Relaxed surfaces of NbTe2 (P-3m1)

Miller indices refer to the conventional cell with roughly a = 3.7 Å, c = 7.1 Å. A slab's termination, or an adsorbate's site, needn't be the most stable one. Unless it was free, the lattice is the bulk crystal's, which may come from another functional.

A (0001) slab (2 Nb and 4 Te atoms), relaxed in r2SCAN+rVV10:
6
Lattice="3.696 0 0 -1.848 3.2009 0 0 0 25.3017" pbc="T T F"
Te 1.848 1.067 7.397
Nb 0 0 9.226
Te 0 2.134 11.03
Te 1.848 1.067 14.271
Nb 0 0 16.076
Te 0 2.134 17.905
